Relaxed structures from a DFT study of the reaction O-H* + HfCl4 → O-HfCl3* + HCl (first ligand exchange) on Ge(100)-(2×1), with one OH and one H on each dimer, and every OH on the same side of the row

They can include metastable forms and reference structures, such as a clean host or a free molecule. Learned potentials proposed many of the starting structures, and made any amorphous part.

A slab (Ge56H24O4), relaxed in r2SCAN+rVV10 with the first 32 atoms held:
84
Lattice="11.3135 0 0 0 11.3135 0 0 0 27.5" pbc="T T F"
H 3.679 0.85 6.012
H 9.329 0.845 6
H 4.81 1.982 6.005
H 10.466 1.981 6.005
H 0.845 3.673 6
H 6.507 3.678 6.012
H 1.98 4.81 6.005
H 7.639 4.811 6.005
H 3.673 6.502 6
H 9.335 6.507 6.012
H 4.809 7.637 6.005
H 10.467 7.639 6.005
H 0.85 9.335 6.012
H 6.502 9.33 6
H 1.982 10.467 6.005
H 7.637 10.466 6.005
Ge 2.828 0 6.94
Ge 8.485 0 6.94
Ge 0 2.828 6.94
Ge 5.657 2.828 6.94
Ge 2.828 5.657 6.94
Ge 8.485 5.657 6.94
Ge 0 8.485 6.94
Ge 5.657 8.485 6.94
Ge 1.414 1.414 8.354
Ge 7.071 1.414 8.354
Ge 4.243 4.243 8.354
Ge 9.899 4.243 8.354
Ge 1.414 7.071 8.354
Ge 7.071 7.071 8.354
Ge 4.243 9.899 8.354
Ge 9.899 9.899 8.354
Ge 11.293 0.021 9.76
Ge 8.507 2.809 9.758
Ge 2.807 2.851 9.76
Ge 0.018 5.636 9.759
Ge 5.636 5.678 9.759
Ge 2.849 8.465 9.759
Ge 8.465 8.506 9.76
Ge 5.675 11.293 9.759
Ge 4.243 1.416 11.092
Ge 7.076 4.246 11.091
Ge 9.899 7.072 11.091
Ge 1.417 9.902 11.092
Ge 9.898 1.415 11.248
Ge 1.41 4.24 11.248
Ge 4.243 7.072 11.248
Ge 7.067 9.896 11.247
Ge 5.671 2.822 12.454
Ge 8.494 5.654 12.466
Ge 0.013 8.476 12.455
Ge 2.835 11.312 12.464
Ge 8.481 -0.001 12.7
Ge 11.309 2.828 12.708
Ge 2.825 5.657 12.7
Ge 5.654 8.484 12.707
Ge 1.484 1.343 14.011
Ge 7.002 1.483 14.014
Ge 4.317 4.168 13.987
Ge 9.826 4.312 14.019
Ge 7.142 7 14.01
Ge 1.344 7.139 14.015
Ge 9.976 9.824 13.987
Ge 4.172 9.969 14.017
Ge 3.38 2.299 15.242
Ge 6.194 5.116 15.244
Ge 9.036 7.956 15.242
Ge 0.538 10.772 15.245
Ge 5.146 0.51 15.277
Ge 7.971 3.337 15.279
Ge 10.802 6.166 15.277
Ge 2.317 8.994 15.277
H 5.508 0.154 16.727
H 8.33 2.976 16.728
H 11.163 5.814 16.729
H 2.676 8.636 16.727
O 0.131 0.02 16.905
O 3.022 2.916 16.896
O 5.787 5.682 16.903
O 8.675 8.574 16.895
H 5.158 5.087 17.327
H 10.801 10.748 17.323
H 2.445 2.317 17.384
H 8.1 7.974 17.382

A slab (Cl4Ge56H24HfO4), relaxed in r2SCAN+rVV10 with the first 32 atoms held:
89
Lattice="11.3135 0 0 0 11.3135 0 0 0 27.5" pbc="T T F"
H 3.679 0.85 6.012
H 9.329 0.845 6
H 4.81 1.982 6.005
H 10.466 1.981 6.005
H 0.845 3.673 6
H 6.507 3.678 6.011
H 1.98 4.81 6.005
H 7.639 4.811 6.005
H 3.673 6.502 6
H 9.335 6.507 6.012
H 4.809 7.637 6.005
H 10.467 7.639 6.005
H 0.85 9.335 6.012
H 6.502 9.33 6
H 1.982 10.467 6.005
H 7.637 10.466 6.005
Ge 2.828 0 6.94
Ge 8.485 0 6.94
Ge 0 2.828 6.94
Ge 5.657 2.828 6.94
Ge 2.828 5.657 6.94
Ge 8.485 5.657 6.94
Ge 0 8.485 6.94
Ge 5.657 8.485 6.94
Ge 1.414 1.414 8.354
Ge 7.071 1.414 8.354
Ge 4.243 4.243 8.354
Ge 9.899 4.243 8.354
Ge 1.414 7.071 8.354
Ge 7.071 7.071 8.354
Ge 4.243 9.899 8.354
Ge 9.899 9.899 8.354
Ge 11.294 0.022 9.763
Ge 2.806 2.848 9.761
Ge 8.508 2.8 9.756
Ge 0.024 5.639 9.76
Ge 5.636 5.683 9.76
Ge 2.841 8.47 9.764
Ge 8.462 8.504 9.761
Ge 5.677 11.295 9.761
Ge 4.238 1.413 11.093
Ge 7.075 4.238 11.076
Ge 9.906 7.077 11.091
Ge 1.412 9.909 11.106
Ge 4.242 7.08 11.247
Ge 9.896 1.407 11.255
Ge 1.413 4.242 11.251
Ge 7.066 9.895 11.25
Ge 5.657 2.837 12.445
Ge 8.517 5.623 12.44
Ge 11.301 8.499 12.476
Ge 2.852 11.298 12.477
Ge 11.312 2.825 12.706
Ge 2.823 5.674 12.696
Ge 5.644 8.496 12.716
Ge 8.471 11.307 12.711
Ge 7.155 6.974 13.945
Ge 1.488 1.342 13.993
Ge 6.982 1.491 13.987
Ge 4.303 4.18 13.993
Ge 9.836 4.299 14.032
Ge 1.338 7.156 14
Ge 9.957 9.841 14.056
Ge 4.177 9.973 14.068
Ge 3.362 2.312 15.244
Ge 6.242 5.088 15.189
Ge 9.046 7.862 15.207
Ge 5.143 0.547 15.29
Ge 7.992 3.291 15.285
Ge 10.855 6.131 15.298
Ge 2.312 8.98 15.298
Ge 0.571 10.787 15.268
H 5.532 0.265 16.742
H 8.316 2.86 16.714
H 11.287 5.81 16.725
H 2.619 8.599 16.748
O 0.253 0.14 16.906
O 2.995 2.971 16.869
O 5.849 5.758 16.866
O 8.394 8.258 16.91
H 7.98 9.134 16.887
H 2.464 2.368 17.403
H 5.234 5.215 17.381
Cl 5.53 8.786 17.367
H 0.029 10.778 17.555
Cl 8.706 5.48 18.012
Hf 6.99 7.113 18.344
Cl 5.497 6.004 19.795
Cl 7.95 8.434 20.016

A slab (Cl4Ge56H24HfO4), relaxed in r2SCAN+rVV10 with the first 32 atoms held:
89
Lattice="11.3135 0 0 0 11.3135 0 0 0 27.5" pbc="T T F"
H 3.679 0.85 6.012
H 9.329 0.845 6
H 4.81 1.982 6.005
H 10.466 1.981 6.005
H 0.845 3.673 6
H 6.507 3.678 6.012
H 1.98 4.81 6.005
H 7.639 4.811 6.005
H 3.673 6.502 6
H 9.335 6.507 6.012
H 4.809 7.637 6.005
H 10.467 7.639 6.005
H 0.85 9.335 6.012
H 6.502 9.33 6
H 1.982 10.467 6.005
H 7.637 10.466 6.005
Ge 2.828 0 6.94
Ge 8.485 0 6.94
Ge 0 2.828 6.94
Ge 5.657 2.828 6.94
Ge 2.828 5.657 6.94
Ge 8.485 5.657 6.94
Ge 0 8.485 6.94
Ge 5.657 8.485 6.94
Ge 1.414 1.414 8.354
Ge 7.071 1.414 8.354
Ge 4.243 4.243 8.354
Ge 9.899 4.243 8.354
Ge 1.414 7.071 8.354
Ge 7.071 7.071 8.354
Ge 4.243 9.899 8.354
Ge 9.899 9.899 8.354
Ge 11.29 0.016 9.759
Ge 8.507 2.795 9.756
Ge 2.81 2.851 9.758
Ge 0.025 5.643 9.762
Ge 5.636 5.68 9.756
Ge 2.837 8.47 9.765
Ge 8.465 8.507 9.763
Ge 5.68 11.298 9.763
Ge 4.245 1.422 11.094
Ge 7.068 4.23 11.072
Ge 9.91 7.083 11.098
Ge 1.399 9.902 11.109
Ge 1.422 4.246 11.247
Ge 4.25 7.083 11.241
Ge 9.889 1.391 11.251
Ge 7.071 9.897 11.253
Ge 8.501 5.628 12.42
Ge 5.663 2.837 12.468
Ge 11.293 8.503 12.51
Ge 2.845 11.304 12.451
Ge 0.003 2.808 12.673
Ge 2.843 5.675 12.695
Ge 5.644 8.504 12.71
Ge 8.473 11.298 12.737
Ge 7.146 6.979 13.943
Ge 1.491 1.343 13.967
Ge 6.981 1.482 14.02
Ge 4.307 4.186 14.018
Ge 9.837 4.279 13.968
Ge 1.376 7.162 14.006
Ge 4.171 9.994 14.038
Ge 9.949 9.841 14.121
Ge 3.345 2.312 15.243
Ge 6.269 5.088 15.196
Ge 10.87 6.095 15.215
Ge 9.053 7.802 15.203
Ge 5.12 0.549 15.301
Ge 8.016 3.304 15.27
Ge 2.332 9 15.305
Ge 0.587 10.805 15.276
Cl 5.844 8.671 16.482
H 8.366 2.986 16.727
H 11.159 5.768 16.69
H 5.473 0.251 16.759
H 2.677 8.626 16.75
O 0.325 0.22 16.899
O 2.928 2.931 16.871
O 6.005 5.66 16.94
O 8.582 7.727 17.018
H 2.36 2.32 17.356
H 5.378 5.119 17.439
H 9.283 7.263 17.502
H 11.274 10.92 17.547
Hf 6.755 7.346 18.301
Cl 8.298 5.719 19.15
Cl 4.782 6.741 19.444
Cl 7.332 9.159 19.662

A slab (Cl4Ge56H24HfO4), relaxed in r2SCAN+rVV10 with the first 32 atoms held:
89
Lattice="11.3135 0 0 0 11.3135 0 0 0 27.5" pbc="T T F"
H 3.679 0.85 6.012
H 9.329 0.845 6
H 4.81 1.982 6.005
H 10.466 1.981 6.005
H 0.845 3.673 6
H 6.507 3.678 6.011
H 1.98 4.81 6.005
H 7.639 4.811 6.005
H 3.673 6.502 6
H 9.335 6.507 6.012
H 4.809 7.637 6.005
H 10.467 7.639 6.005
H 0.85 9.335 6.012
H 6.502 9.33 6
H 1.982 10.467 6.005
H 7.637 10.466 6.005
Ge 2.828 0 6.94
Ge 8.485 0 6.94
Ge 0 2.828 6.94
Ge 5.657 2.828 6.94
Ge 2.828 5.657 6.94
Ge 8.485 5.657 6.94
Ge 0 8.485 6.94
Ge 5.657 8.485 6.94
Ge 1.414 1.414 8.354
Ge 7.071 1.414 8.354
Ge 4.243 4.243 8.354
Ge 9.899 4.243 8.354
Ge 1.414 7.071 8.354
Ge 7.071 7.071 8.354
Ge 4.243 9.899 8.354
Ge 9.899 9.899 8.354
Ge 11.296 0.025 9.761
Ge 2.802 2.845 9.762
Ge 8.512 2.821 9.764
Ge 0.013 5.622 9.757
Ge 5.64 5.679 9.761
Ge 2.862 8.472 9.759
Ge 8.46 8.505 9.759
Ge 5.665 11.289 9.76
Ge 4.227 1.405 11.098
Ge 7.087 4.265 11.101
Ge 9.881 7.049 11.08
Ge 1.443 9.923 11.087
Ge 7.058 9.895 11.245
Ge 9.913 1.43 11.251
Ge 1.395 4.221 11.253
Ge 4.252 7.075 11.251
Ge 5.686 2.804 12.417
Ge 0.048 8.44 12.377
Ge 2.808 0.03 12.523
Ge 8.473 5.683 12.52
Ge 8.475 0.018 12.664
Ge 2.823 5.641 12.664
Ge 5.657 8.491 12.732
Ge 11.303 2.828 12.763
Ge 9.989 9.797 13.839
Ge 4.325 4.154 13.907
Ge 7.007 1.487 14.002
Ge 1.349 7.115 13.972
Ge 4.171 9.979 14.031
Ge 1.48 1.376 14.145
Ge 9.801 4.317 14.059
Ge 7.119 7.028 14.109
Ge 9.114 8 15.215
Ge 0.527 10.658 15.165
Ge 5.177 0.504 15.287
Ge 3.466 2.338 15.284
Ge 7.924 3.348 15.293
Ge 6.127 5.097 15.257
Ge 10.826 6.168 15.279
Ge 2.338 8.931 15.263
H 5.583 0.154 16.725
H 8.221 2.965 16.745
H 11.211 5.873 16.734
H 2.647 8.533 16.709
O 9.063 8.913 16.8
O 3.375 3.146 16.89
O 5.557 5.502 16.901
O 11.088 10.822 16.879
H 10.332 10.189 16.979
Cl 11.114 2.639 17.073
H 4.88 4.862 17.169
H 3.185 2.517 17.599
H 8.782 8.407 17.57
Cl 2.52 0.102 18.014
Hf 0.311 0.85 18.501
Cl 9.906 11.006 19.603
Cl 0.975 2.137 20.341

A slab (Cl4Ge56H24HfO4), relaxed in r2SCAN+rVV10 with the first 32 atoms held:
89
Lattice="11.3135 0 0 0 11.3135 0 0 0 27.5" pbc="T T F"
H 3.678 0.85 6.012
H 9.329 0.845 6
H 4.81 1.982 6.005
H 10.466 1.981 6.005
H 0.845 3.673 6
H 6.507 3.678 6.011
H 1.98 4.81 6.005
H 7.639 4.81 6.005
H 3.673 6.502 6
H 9.335 6.507 6.012
H 4.809 7.638 6.005
H 10.467 7.639 6.005
H 0.85 9.335 6.012
H 6.502 9.33 6
H 1.982 10.467 6.005
H 7.637 10.466 6.005
Ge 2.828 0 6.94
Ge 8.485 0 6.94
Ge 0 2.828 6.94
Ge 5.657 2.828 6.94
Ge 2.828 5.657 6.94
Ge 8.485 5.657 6.94
Ge 0 8.485 6.94
Ge 5.657 8.485 6.94
Ge 1.414 1.414 8.354
Ge 7.071 1.414 8.354
Ge 4.243 4.243 8.354
Ge 9.899 4.243 8.354
Ge 1.414 7.071 8.354
Ge 7.071 7.071 8.354
Ge 4.243 9.899 8.354
Ge 9.899 9.899 8.354
Ge 11.29 0.015 9.76
Ge 8.506 2.795 9.755
Ge 2.811 2.852 9.759
Ge 0.024 5.643 9.763
Ge 5.636 5.68 9.756
Ge 2.836 8.468 9.765
Ge 8.467 8.506 9.764
Ge 5.68 11.299 9.764
Ge 4.247 1.424 11.097
Ge 7.068 4.229 11.075
Ge 9.91 7.084 11.101
Ge 1.397 9.899 11.11
Ge 1.421 4.246 11.248
Ge 4.251 7.084 11.241
Ge 9.887 1.391 11.251
Ge 7.073 9.897 11.255
Ge 8.504 5.625 12.422
Ge 2.847 11.302 12.45
Ge 5.662 2.839 12.476
Ge 11.292 8.503 12.517
Ge 0.001 2.808 12.673
Ge 2.843 5.675 12.698
Ge 5.646 8.504 12.711
Ge 8.473 11.298 12.743
Ge 7.148 6.979 13.944
Ge 1.491 1.342 13.962
Ge 6.981 1.483 14.028
Ge 4.304 4.189 14.03
Ge 9.837 4.277 13.974
Ge 1.377 7.162 14.012
Ge 4.174 9.994 14.041
Ge 9.952 9.842 14.131
Ge 3.337 2.311 15.247
Ge 6.268 5.093 15.205
Ge 10.871 6.095 15.222
Ge 9.053 7.8 15.21
Ge 5.117 0.552 15.308
Ge 8.014 3.307 15.278
Ge 2.337 9.001 15.311
Ge 0.593 10.809 15.281
Cl 5.863 8.683 16.473
H 8.36 2.995 16.738
H 11.156 5.77 16.699
H 5.461 0.262 16.769
H 2.68 8.636 16.759
O 0.345 0.232 16.903
O 2.901 2.904 16.88
O 6.011 5.668 16.949
O 8.58 7.71 17.026
H 2.311 2.291 17.335
H 5.362 5.148 17.444
H 9.283 7.248 17.509
H 11.298 10.938 17.558
Hf 6.752 7.361 18.307
Cl 8.273 5.739 19.197
Cl 4.756 6.773 19.421
Cl 7.328 9.179 19.66

A slab (Ge56H24O4), relaxed in r2SCAN+rVV10 with the first 32 atoms held:
84
Lattice="11.3135 0 0 0 11.3135 0 0 0 27.5" pbc="T T F"
H 3.678 0.85 6.012
H 9.329 0.845 6
H 4.81 1.982 6.005
H 10.466 1.981 6.005
H 0.845 3.673 6
H 6.507 3.678 6.011
H 1.98 4.81 6.005
H 7.639 4.81 6.005
H 3.673 6.502 6
H 9.335 6.507 6.012
H 4.809 7.638 6.005
H 10.467 7.639 6.005
H 0.85 9.335 6.012
H 6.502 9.33 6
H 1.982 10.467 6.005
H 7.637 10.466 6.005
Ge 2.828 0 6.94
Ge 8.485 0 6.94
Ge 0 2.828 6.94
Ge 5.657 2.828 6.94
Ge 2.828 5.657 6.94
Ge 8.485 5.657 6.94
Ge 0 8.485 6.94
Ge 5.657 8.485 6.94
Ge 1.414 1.414 8.354
Ge 7.071 1.414 8.354
Ge 4.243 4.243 8.354
Ge 9.899 4.243 8.354
Ge 1.414 7.071 8.354
Ge 7.071 7.071 8.354
Ge 4.243 9.899 8.354
Ge 9.899 9.899 8.354
Ge 11.292 0.021 9.76
Ge 2.807 2.849 9.76
Ge 8.507 2.811 9.76
Ge 0.018 5.635 9.76
Ge 5.636 5.679 9.761
Ge 2.851 8.467 9.76
Ge 8.464 8.505 9.761
Ge 5.675 11.291 9.76
Ge 4.241 1.413 11.092
Ge 7.077 4.25 11.092
Ge 9.898 7.07 11.092
Ge 1.42 9.906 11.091
Ge 9.899 1.415 11.249
Ge 1.41 4.239 11.249
Ge 4.243 7.072 11.25
Ge 7.066 9.895 11.249
Ge 5.674 2.817 12.447
Ge 0.018 8.473 12.447
Ge 2.831 0.003 12.471
Ge 8.488 5.66 12.472
Ge 8.481 -0.001 12.697
Ge 11.31 2.828 12.711
Ge 2.825 5.656 12.697
Ge 5.654 8.485 12.714
Ge 1.481 1.346 14.025
Ge 7.003 1.482 14.012
Ge 4.322 4.167 13.973
Ge 9.825 4.313 14.017
Ge 7.139 7.003 14.029
Ge 1.347 7.14 14.012
Ge 9.979 9.823 13.972
Ge 4.168 9.971 14.018
Ge 3.388 2.306 15.241
Ge 6.188 5.108 15.249
Ge 9.047 7.962 15.242
Ge 0.53 10.767 15.248
Ge 5.148 0.51 15.274
Ge 7.972 3.335 15.277
Ge 10.807 6.164 15.274
Ge 2.313 8.994 15.278
H 5.516 0.152 16.723
H 8.336 2.966 16.723
H 11.179 5.799 16.72
H 2.676 8.629 16.725
O 3.06 2.956 16.89
O 5.747 5.64 16.909
O 8.72 8.618 16.889
O 0.089 11.297 16.908
H 5.091 5.047 17.295
H 10.743 10.705 17.29
H 2.516 2.355 17.412
H 8.181 8.016 17.416

A slab (Cl3Ge56H23HfO4), relaxed in r2SCAN+rVV10 with the first 32 atoms held:
87
Lattice="11.3135 0 0 0 11.3135 0 0 0 27.5" pbc="T T F"
H 3.679 0.85 6.012
H 9.329 0.845 6
H 4.81 1.982 6.005
H 10.466 1.981 6.005
H 0.845 3.673 6
H 6.507 3.678 6.011
H 1.98 4.81 6.005
H 7.639 4.811 6.005
H 3.673 6.502 6
H 9.335 6.507 6.012
H 4.809 7.637 6.005
H 10.467 7.639 6.005
H 0.85 9.335 6.012
H 6.502 9.33 6
H 1.982 10.467 6.005
H 7.637 10.466 6.005
Ge 2.828 0 6.94
Ge 8.485 0 6.94
Ge 0 2.828 6.94
Ge 5.657 2.828 6.94
Ge 2.828 5.657 6.94
Ge 8.485 5.657 6.94
Ge 0 8.485 6.94
Ge 5.657 8.485 6.94
Ge 1.414 1.414 8.354
Ge 7.071 1.414 8.354
Ge 4.243 4.243 8.354
Ge 9.899 4.243 8.354
Ge 1.414 7.071 8.354
Ge 7.071 7.071 8.354
Ge 4.243 9.899 8.354
Ge 9.899 9.899 8.354
Ge 11.289 0.018 9.761
Ge 8.508 2.811 9.761
Ge 2.808 2.85 9.759
Ge 0.016 5.633 9.758
Ge 5.634 5.678 9.759
Ge 2.853 8.47 9.762
Ge 8.467 8.508 9.761
Ge 5.675 11.29 9.761
Ge 4.242 1.415 11.09
Ge 7.072 4.248 11.09
Ge 9.898 7.068 11.091
Ge 1.418 9.906 11.095
Ge 1.407 4.237 11.246
Ge 9.891 1.403 11.251
Ge 4.25 7.077 11.25
Ge 7.077 9.902 11.251
Ge 5.694 2.797 12.447
Ge 2.815 0.022 12.469
Ge 8.473 5.672 12.469
Ge 0.034 8.45 12.453
Ge 11.294 2.825 12.7
Ge 2.828 5.656 12.685
Ge 5.663 8.501 12.711
Ge 8.478 11.311 12.725
Ge 4.335 4.17 13.93
Ge 1.472 1.374 14.041
Ge 9.8 4.304 13.987
Ge 1.368 7.123 14.033
Ge 10.007 9.813 13.973
Ge 4.164 9.987 13.989
Ge 7.002 1.479 14.06
Ge 7.124 7.005 14.055
Ge 3.395 2.341 15.224
Ge 9.117 7.886 15.213
Ge 0.587 10.739 15.24
Ge 5.109 0.519 15.277
Ge 7.969 3.351 15.299
Ge 6.165 5.1 15.259
Ge 10.851 6.079 15.284
Ge 2.369 8.973 15.284
H 5.369 0.157 16.741
H 8.363 3.032 16.743
H 11.163 5.629 16.707
H 2.806 8.644 16.711
O 3.132 3.066 16.852
O 5.638 5.611 16.89
O 0.028 11.07 16.918
O 8.761 8.521 16.976
H 7.876 8.917 16.965
H 4.965 5.009 17.235
Cl 8.141 0.031 17.264
H 2.75 2.45 17.487
Hf 10.088 10.041 17.921
Cl 0.177 8.108 18.051
Cl 10.15 10.701 20.147

A slab (Cl3Ge56H23HfO4), relaxed in r2SCAN+rVV10 with the first 32 atoms held:
87
Lattice="11.3135 0 0 0 11.3135 0 0 0 27.5" pbc="T T F"
H 3.679 0.85 6.012
H 9.329 0.845 6
H 4.81 1.982 6.005
H 10.466 1.981 6.005
H 0.845 3.673 6
H 6.507 3.678 6.011
H 1.98 4.81 6.005
H 7.639 4.811 6.005
H 3.673 6.502 6
H 9.335 6.507 6.012
H 4.809 7.637 6.005
H 10.467 7.639 6.005
H 0.85 9.335 6.012
H 6.502 9.33 6
H 1.982 10.467 6.005
H 7.637 10.466 6.005
Ge 2.828 0 6.94
Ge 8.485 0 6.94
Ge 0 2.828 6.94
Ge 5.657 2.828 6.94
Ge 2.828 5.657 6.94
Ge 8.485 5.657 6.94
Ge 0 8.485 6.94
Ge 5.657 8.485 6.94
Ge 1.414 1.414 8.354
Ge 7.071 1.414 8.354
Ge 4.243 4.243 8.354
Ge 9.899 4.243 8.354
Ge 1.414 7.071 8.354
Ge 7.071 7.071 8.354
Ge 4.243 9.899 8.354
Ge 9.899 9.899 8.354
Ge 11.292 0.017 9.758
Ge 8.498 2.803 9.761
Ge 2.81 2.852 9.758
Ge 0.026 5.645 9.761
Ge 5.636 5.677 9.762
Ge 2.844 8.459 9.763
Ge 8.461 8.507 9.759
Ge 5.68 11.3 9.762
Ge 4.25 1.429 11.094
Ge 7.061 4.234 11.096
Ge 9.908 7.086 11.091
Ge 1.407 9.893 11.093
Ge 9.888 1.401 11.244
Ge 1.43 4.255 11.247
Ge 7.06 9.889 11.25
Ge 4.246 7.069 11.254
Ge 8.509 5.638 12.431
Ge 2.861 11.286 12.432
Ge 5.639 2.85 12.5
Ge 11.298 8.503 12.49
Ge 0.008 2.824 12.661
Ge 2.839 5.67 12.729
Ge 5.643 8.487 12.719
Ge 8.467 11.299 12.709
Ge 1.506 1.343 13.913
Ge 6.971 1.459 14.004
Ge 9.86 4.299 13.975
Ge 7.174 7 13.964
Ge 1.347 7.159 14.014
Ge 4.161 9.969 14.041
Ge 4.287 4.181 14.102
Ge 9.951 9.853 14.069
Ge 8.034 3.275 15.224
Ge 6.307 5.082 15.201
Ge 9.076 7.874 15.241
Ge 0.567 10.839 15.221
Ge 5.127 0.51 15.304
Ge 3.32 2.256 15.274
Ge 10.85 6.119 15.265
Ge 2.28 9.022 15.288
H 5.509 0.159 16.745
H 8.362 2.968 16.694
H 11.182 5.757 16.716
Cl 5.375 8.243 16.676
O 0.334 0.285 16.842
H 2.555 8.69 16.755
O 2.758 2.691 16.914
O 8.576 8.086 16.957
O 6.29 5.528 17.054
H 2.059 2.086 17.197
H 6.663 4.778 17.546
H 11.301 10.99 17.504
Hf 7.181 7.328 17.996
Cl 8.352 5.534 19.094
Cl 6.845 8.68 19.867

A slab (Cl3Ge56H23HfO4), relaxed in r2SCAN+rVV10 with the first 32 atoms held:
87
Lattice="11.3135 0 0 0 11.3135 0 0 0 27.5" pbc="T T F"
H 3.679 0.85 6.012
H 9.329 0.845 6
H 4.81 1.982 6.005
H 10.466 1.981 6.005
H 0.845 3.673 6
H 6.507 3.678 6.011
H 1.98 4.81 6.005
H 7.639 4.811 6.005
H 3.673 6.502 6
H 9.335 6.507 6.012
H 4.809 7.637 6.005
H 10.467 7.639 6.005
H 0.85 9.335 6.012
H 6.502 9.33 6
H 1.982 10.467 6.005
H 7.637 10.466 6.005
Ge 2.828 0 6.94
Ge 8.485 0 6.94
Ge 0 2.828 6.94
Ge 5.657 2.828 6.94
Ge 2.828 5.657 6.94
Ge 8.485 5.657 6.94
Ge 0 8.485 6.94
Ge 5.657 8.485 6.94
Ge 1.414 1.414 8.354
Ge 7.071 1.414 8.354
Ge 4.243 4.243 8.354
Ge 9.899 4.243 8.354
Ge 1.414 7.071 8.354
Ge 7.071 7.071 8.354
Ge 4.243 9.899 8.354
Ge 9.899 9.899 8.354
Ge 11.292 0.017 9.758
Ge 8.499 2.803 9.76
Ge 2.81 2.852 9.758
Ge 0.026 5.644 9.76
Ge 5.637 5.676 9.761
Ge 2.845 8.459 9.762
Ge 8.462 8.507 9.759
Ge 5.68 11.3 9.762
Ge 4.25 1.428 11.094
Ge 7.062 4.234 11.096
Ge 9.908 7.085 11.09
Ge 1.409 9.895 11.093
Ge 9.889 1.401 11.244
Ge 1.429 4.253 11.246
Ge 7.061 9.89 11.249
Ge 4.247 7.07 11.252
Ge 8.51 5.636 12.432
Ge 2.862 11.286 12.433
Ge 5.641 2.847 12.497
Ge 11.3 8.503 12.487
Ge 0.008 2.823 12.663
Ge 2.839 5.669 12.725
Ge 5.644 8.487 12.717
Ge 8.467 11.301 12.709
Ge 1.507 1.342 13.916
Ge 6.973 1.46 14.008
Ge 9.86 4.299 13.979
Ge 7.175 7.001 13.963
Ge 1.348 7.158 14.011
Ge 4.164 9.97 14.041
Ge 4.286 4.178 14.095
Ge 9.954 9.855 14.065
Ge 8.031 3.281 15.229
Ge 6.3 5.084 15.195
Ge 9.079 7.877 15.238
Ge 0.571 10.835 15.222
Ge 5.131 0.509 15.306
Ge 3.324 2.256 15.274
Ge 10.85 6.121 15.264
Ge 2.284 9.018 15.286
H 5.509 0.163 16.749
H 8.349 2.984 16.703
H 11.182 5.766 16.717
Cl 5.395 8.265 16.663
O 0.336 0.275 16.845
H 2.558 8.682 16.753
O 2.769 2.696 16.914
O 6.261 5.532 17.048
O 8.584 8.092 16.956
H 2.069 2.094 17.201
H 6.62 4.777 17.543
H 11.307 10.976 17.506
Hf 7.187 7.319 17.981
Cl 8.372 5.509 19.039
Cl 6.844 8.636 19.875

A slab (Cl3Ge56H23HfO4), relaxed in r2SCAN+rVV10 with the first 32 atoms held:
87
Lattice="11.3135 0 0 0 11.3135 0 0 0 27.5" pbc="T T F"
H 3.678 0.85 6.012
H 9.329 0.845 6
H 4.81 1.982 6.005
H 10.466 1.981 6.005
H 0.845 3.673 6
H 6.507 3.678 6.011
H 1.98 4.81 6.005
H 7.639 4.81 6.005
H 3.673 6.502 6
H 9.335 6.507 6.012
H 4.809 7.638 6.005
H 10.467 7.639 6.005
H 0.85 9.335 6.012
H 6.502 9.33 6
H 1.982 10.467 6.005
H 7.637 10.466 6.005
Ge 2.828 0 6.94
Ge 8.485 0 6.94
Ge 0 2.828 6.94
Ge 5.657 2.828 6.94
Ge 2.828 5.657 6.94
Ge 8.485 5.657 6.94
Ge 0 8.485 6.94
Ge 5.657 8.485 6.94
Ge 1.414 1.414 8.354
Ge 7.071 1.414 8.354
Ge 4.243 4.243 8.354
Ge 9.899 4.243 8.354
Ge 1.414 7.071 8.354
Ge 7.071 7.071 8.354
Ge 4.243 9.899 8.354
Ge 9.899 9.899 8.354
Ge 11.292 0.017 9.758
Ge 8.499 2.803 9.76
Ge 2.811 2.852 9.757
Ge 0.027 5.644 9.76
Ge 5.637 5.677 9.762
Ge 2.844 8.46 9.762
Ge 8.461 8.507 9.759
Ge 5.679 11.3 9.762
Ge 4.25 1.429 11.095
Ge 7.062 4.234 11.095
Ge 9.908 7.085 11.089
Ge 1.408 9.895 11.093
Ge 9.889 1.401 11.244
Ge 1.429 4.253 11.246
Ge 7.06 9.89 11.249
Ge 4.247 7.07 11.252
Ge 8.51 5.637 12.43
Ge 2.861 11.288 12.434
Ge 5.642 2.848 12.499
Ge 11.3 8.501 12.487
Ge 0.009 2.823 12.662
Ge 2.839 5.669 12.726
Ge 5.643 8.487 12.717
Ge 8.467 11.3 12.708
Ge 1.506 1.343 13.918
Ge 6.974 1.458 14.008
Ge 9.861 4.299 13.976
Ge 7.175 7 13.962
Ge 1.347 7.158 14.012
Ge 4.162 9.97 14.041
Ge 4.287 4.179 14.097
Ge 9.953 9.853 14.064
Ge 8.033 3.28 15.227
Ge 6.304 5.084 15.197
Ge 9.076 7.877 15.239
Ge 0.568 10.835 15.221
Ge 5.131 0.507 15.307
Ge 3.326 2.256 15.275
Ge 10.848 6.121 15.264
Ge 2.282 9.019 15.286
H 5.512 0.155 16.749
H 8.353 2.988 16.702
H 11.181 5.764 16.717
Cl 5.383 8.249 16.659
O 0.329 0.269 16.846
H 2.552 8.687 16.754
O 2.774 2.704 16.914
O 8.579 8.091 16.956
O 6.284 5.532 17.05
H 2.079 2.099 17.209
H 6.653 4.781 17.543
H 11.301 10.967 17.504
Hf 7.181 7.328 17.989
Cl 8.358 5.535 19.081
Cl 6.827 8.67 19.864
